Relaxed point defects in Zn2Si2SbAs3 (C2)

Each is one defect in a periodic cell, named by the atoms that it adds and removes. Nearby atoms may have rearranged, and its site needn't be the most stable one. Unless it was free, the lattice is the bulk crystal's, which may come from another functional.

Mn in place of one Si atom (As18MnSb6Si11Zn12, charge +3, atomic moments summing to 2.5 μB), relaxed in r2SCAN:
48
Lattice="3.6809 -8.5644 5.122 3.6809 8.5644 5.122 -5.1363 0 10.263" pbc="T T T"
As 1.219 -4.173 3.773
As 1.25 1.439 3.81
Zn -0.606 -0.03 4.475
Sb 3.64 4.399 5.113
Sb 3.694 -6.93 5.194
Zn 1.688 -2.861 5.792
Zn 1.693 2.785 5.809
As -0.11 -1.329 6.49
Si 4.321 0.133 7.118
Si 4.292 5.851 7.113
Mn 4.366 -5.458 7.252
As 2.293 -4.274 7.672
As 2.418 1.45 7.698
As 2.408 7.186 7.698
Si 0.522 5.851 8.232
Si 0.4 -5.535 8.266
Si 0.501 0.145 8.256
As -1.442 -4.158 8.941
As 4.92 -1.325 8.91
As -1.338 1.538 8.908
Zn 3.095 -2.891 9.513
Zn -3.15 0.005 9.602
Zn 3.115 2.825 9.562
Sb 1.112 -7.01 10.237
Sb 1.121 -1.351 10.238
Sb 1.137 4.41 10.258
Zn -0.886 -2.874 10.944
Zn 5.399 -0.02 10.932
Zn -0.824 2.833 10.922
As 3.583 -4.174 11.57
As -2.686 -1.33 11.606
As 3.57 1.535 11.597
Si 1.739 -5.551 12.243
Si 1.736 0.12 12.235
Si 1.711 5.877 12.272
As -0.179 -4.257 12.824
As -0.189 1.433 12.802
As -0.168 7.237 12.823
Si -2.09 -5.584 13.39
Si -2.057 0.09 13.412
Si -2.037 5.876 13.361
As 2.373 -1.313 14.03
Zn 0.581 -2.864 14.643
Zn 0.447 2.813 14.683
Sb -1.418 -1.382 15.416
Zn 2.813 0.011 16.051
As 1.083 -4.11 16.68
As 0.982 1.551 16.704

Mn in place of one Si atom (As18MnSb6Si11Zn12, charge +1, atomic moments summing to 2.5 μB), loosely relaxed in r2SCAN:
48
Lattice="3.6809 -8.5644 5.122 3.6809 8.5644 5.122 -5.1363 0 10.263" pbc="T T T"
As 1.23 -4.193 3.785
As 1.25 1.454 3.772
Zn -0.613 -0.013 4.469
Sb 3.652 4.396 5.11
Sb 3.695 -6.947 5.215
Zn 1.695 -2.834 5.798
Zn 1.687 2.831 5.804
As -0.128 -1.33 6.488
Si 4.302 0.147 7.135
Si 4.302 5.836 7.121
Mn 4.38 -5.456 7.245
As 2.339 -4.296 7.655
As 2.387 1.443 7.689
As 2.42 7.156 7.701
Si 0.436 -5.56 8.241
Si 0.495 5.86 8.231
Si 0.491 0.145 8.259
As 4.923 -1.332 8.906
As -1.35 1.533 8.914
Zn 3.094 -2.889 9.516
Zn -3.172 0.011 9.619
Zn 3.092 2.841 9.561
Sb 1.108 -7.006 10.239
Sb 1.11 -1.343 10.233
Sb 1.128 4.424 10.244
Zn -0.866 -2.888 10.921
Zn 5.407 -0.023 10.945
Zn -0.823 2.846 10.923
As 3.546 -4.194 11.585
As -2.683 -1.356 11.607
As 3.569 1.508 11.58
Si 1.735 0.131 12.227
Si 1.711 -5.555 12.257
Si 1.71 5.871 12.267
As -0.18 -4.253 12.825
As -0.178 1.428 12.797
As -0.154 7.221 12.835
Si -2.072 -5.568 13.408
Si -2.053 0.097 13.39
Si -2.034 5.89 13.369
As 2.379 -1.299 14.021
As 2.28 4.366 14.026
Zn 0.574 -2.839 14.658
Zn 0.467 2.825 14.689
Sb -1.422 -1.345 15.41
Zn 2.811 0.019 16.069
As 1.068 -4.122 16.697
As 0.981 1.533 16.74

Mn in place of one Si atom (As18MnSb6Si11Zn12, charge -1, atomic moments summing to 3.7 μB), loosely relaxed in r2SCAN:
48
Lattice="3.6809 -8.5644 5.122 3.6809 8.5644 5.122 -5.1363 0 10.263" pbc="T T T"
As 1.236 -4.176 3.747
As 1.249 1.409 3.8
Zn -0.592 -0.023 4.448
Sb 3.634 4.397 5.089
Sb 3.64 -6.94 5.187
Zn 1.653 -2.803 5.779
Zn 1.694 2.776 5.793
As -0.156 -1.304 6.5
Si 4.293 0.125 7.138
Si 4.295 5.844 7.086
Mn 4.342 -5.449 7.266
As 2.247 -4.285 7.576
As 2.408 1.442 7.715
As 2.408 7.155 7.664
Si 0.518 5.853 8.22
Si 0.418 -5.546 8.25
Si 0.494 0.157 8.271
As 4.924 -1.37 8.89
As -1.321 1.561 8.94
Zn 3.09 -2.946 9.458
Zn 3.124 2.853 9.578
Zn -3.168 0.073 9.654
Sb 1.116 -7.006 10.233
Sb 1.126 -1.356 10.233
Sb 1.173 4.436 10.254
Zn -0.866 -2.877 10.94
Zn 5.401 -0.004 10.897
Zn -0.806 2.917 10.958
As 3.56 -4.213 11.573
As -2.677 -1.334 11.624
As 3.542 1.501 11.601
Si 1.724 0.125 12.239
Si 1.726 -5.559 12.254
Si 1.718 5.891 12.288
As -0.168 -4.263 12.831
As -0.191 1.413 12.8
As -0.133 7.252 12.868
Si -2.003 5.894 13.335
Si -2.073 -5.572 13.386
Si -2.061 0.099 13.449
As 2.384 -1.329 14.011
As 2.263 4.365 14.048
Zn 0.606 -2.867 14.704
Zn 0.448 2.818 14.692
Sb -1.402 -1.372 15.407
Zn 2.833 0.016 16.063
As 1.088 -4.111 16.721
As 0.974 1.508 16.733

Mn in place of one Si atom (As18MnSb6Si11Zn12, charge -3, atomic moments summing to 4 μB), loosely relaxed in r2SCAN:
48
Lattice="3.6809 -8.5644 5.122 3.6809 8.5644 5.122 -5.1363 0 10.263" pbc="T T T"
As 1.255 -4.19 3.75
As 1.272 1.401 3.835
Zn -0.581 -0.031 4.465
Sb 3.622 4.426 5.113
Zn 1.657 -2.847 5.818
Zn 1.711 2.769 5.806
As -0.148 -1.321 6.507
Si 4.307 0.134 7.14
Si 4.295 5.866 7.127
Mn 4.339 -5.495 7.264
As 2.264 -4.25 7.669
As 2.436 1.449 7.735
As 2.4 7.18 7.659
Si 0.497 0.191 8.246
Si 0.513 5.87 8.192
Si 0.428 -5.486 8.272
As 4.915 -1.361 8.885
As -1.325 1.543 8.937
Zn 3.056 -2.898 9.504
Zn -3.196 0.061 9.61
Zn 3.15 2.847 9.608
Sb 1.118 -7.006 10.229
Sb 1.109 -1.304 10.243
Sb 1.171 4.434 10.226
Zn -0.873 -2.87 10.925
Zn 5.437 0.03 10.86
Zn -0.806 2.915 10.95
As 3.563 -4.224 11.572
As -2.688 -1.344 11.609
As 3.564 1.516 11.64
As -2.58 4.425 11.621
Si 1.721 -5.57 12.262
Si 1.724 0.149 12.257
Si 1.707 5.881 12.273
As -0.176 -4.269 12.808
As -0.205 1.408 12.806
As -0.132 7.24 12.826
Si -2.065 -5.615 13.344
Si -2.01 5.9 13.323
Si -2.069 0.07 13.448
As 2.361 -1.354 14.006
As 2.228 4.364 14.046
Zn 0.593 -2.905 14.724
Zn 0.404 2.839 14.687
Sb -1.449 -6.949 15.385
Sb -1.409 -1.395 15.419
Zn 2.833 0.011 16.031
As 0.973 1.504 16.676

Mn in place of one Si atom (As18MnSb6Si11Zn12, charge -2, atomic moments summing to 4.3 μB), loosely relaxed in r2SCAN:
48
Lattice="3.6809 -8.5644 5.122 3.6809 8.5644 5.122 -5.1363 0 10.263" pbc="T T T"
As 1.263 -4.19 3.749
As 1.257 1.403 3.827
Zn -0.597 -0.021 4.453
Sb 3.62 4.419 5.091
Zn 1.659 -2.831 5.823
Zn 1.705 2.773 5.798
As -0.161 -1.307 6.501
Si 4.297 0.118 7.127
Si 4.294 5.844 7.1
Mn 4.333 -5.474 7.252
As 2.253 -4.243 7.67
As 2.422 1.44 7.718
As 2.405 7.166 7.661
Si 0.523 5.853 8.221
Si 0.43 -5.5 8.272
Si 0.496 0.167 8.266
As 4.913 -1.373 8.883
As -1.318 1.548 8.934
Zn 3.041 -2.891 9.508
Zn -3.193 0.056 9.612
Zn 3.15 2.846 9.585
Sb 1.112 -6.999 10.234
Sb 1.183 4.415 10.239
Sb 1.107 -1.31 10.259
Zn -0.873 -2.872 10.934
Zn 5.439 0.017 10.865
Zn -0.807 2.909 10.958
As 3.564 -4.214 11.577
As -2.687 -1.345 11.615
As 3.568 1.518 11.628
Si 1.729 -5.562 12.258
Si 1.726 0.158 12.253
Si 1.712 5.877 12.273
As -0.168 -4.268 12.817
As -0.203 1.408 12.81
As -0.129 7.229 12.838
Si -2.014 5.899 13.318
Si -2.058 -5.606 13.365
Si -2.076 0.083 13.449
As 2.381 -1.332 14.004
As 2.237 4.362 14.047
Zn 0.605 -2.881 14.708
Zn 0.412 2.832 14.687
Sb -1.448 -6.954 15.392
Sb -1.408 -1.389 15.408
Zn 2.831 0.016 16.052
As 1.101 -4.127 16.721
As 0.963 1.509 16.696

Mn in place of one Si atom (As18MnSb6Si11Zn12, atomic moments summing to 3.1 μB), loosely relaxed in r2SCAN:
48
Lattice="3.6809 -8.5644 5.122 3.6809 8.5644 5.122 -5.1363 0 10.263" pbc="T T T"
As 1.229 -4.185 3.764
As 1.214 1.386 3.793
Zn -0.606 -0.058 4.493
Sb 3.64 4.389 5.081
Sb 3.687 -6.942 5.215
Zn 1.69 -2.83 5.793
Zn 1.686 2.799 5.784
As -0.139 -1.345 6.512
Si 4.292 0.145 7.139
Si 4.292 5.83 7.094
Mn 4.432 -5.471 7.275
As 2.344 -4.282 7.612
As 2.384 1.444 7.699
As 2.414 7.148 7.693
Si 0.474 -5.554 8.243
Si 0.494 5.862 8.222
Si 0.487 0.147 8.267
As -1.385 -4.22 8.914
As 4.922 -1.327 8.91
As -1.346 1.542 8.925
Zn 3.095 -2.907 9.501
Zn -3.171 0.029 9.635
Zn 3.089 2.86 9.563
Sb 1.117 -7.018 10.24
Sb 1.118 -1.34 10.237
Sb 1.119 4.432 10.253
Zn -0.866 -2.886 10.92
Zn 5.406 0 10.946
Zn -0.853 2.877 10.945
As 3.553 -4.205 11.583
As -2.684 -1.356 11.611
As 3.559 1.519 11.584
Si 1.72 -5.562 12.25
Si 1.725 0.153 12.224
Si 1.715 5.865 12.288
As -0.173 -4.258 12.815
As -0.205 1.423 12.802
As -0.144 7.23 12.848
Si -2.033 5.909 13.349
Si -2.067 -5.566 13.409
Si -2.067 0.083 13.42
As 2.383 -1.286 14.002
Zn 0.598 -2.816 14.634
Zn 0.468 2.819 14.693
Sb -1.412 -1.356 15.408
Zn 2.821 0.024 16.07
As 1.052 -4.057 16.663
As 0.978 1.522 16.747
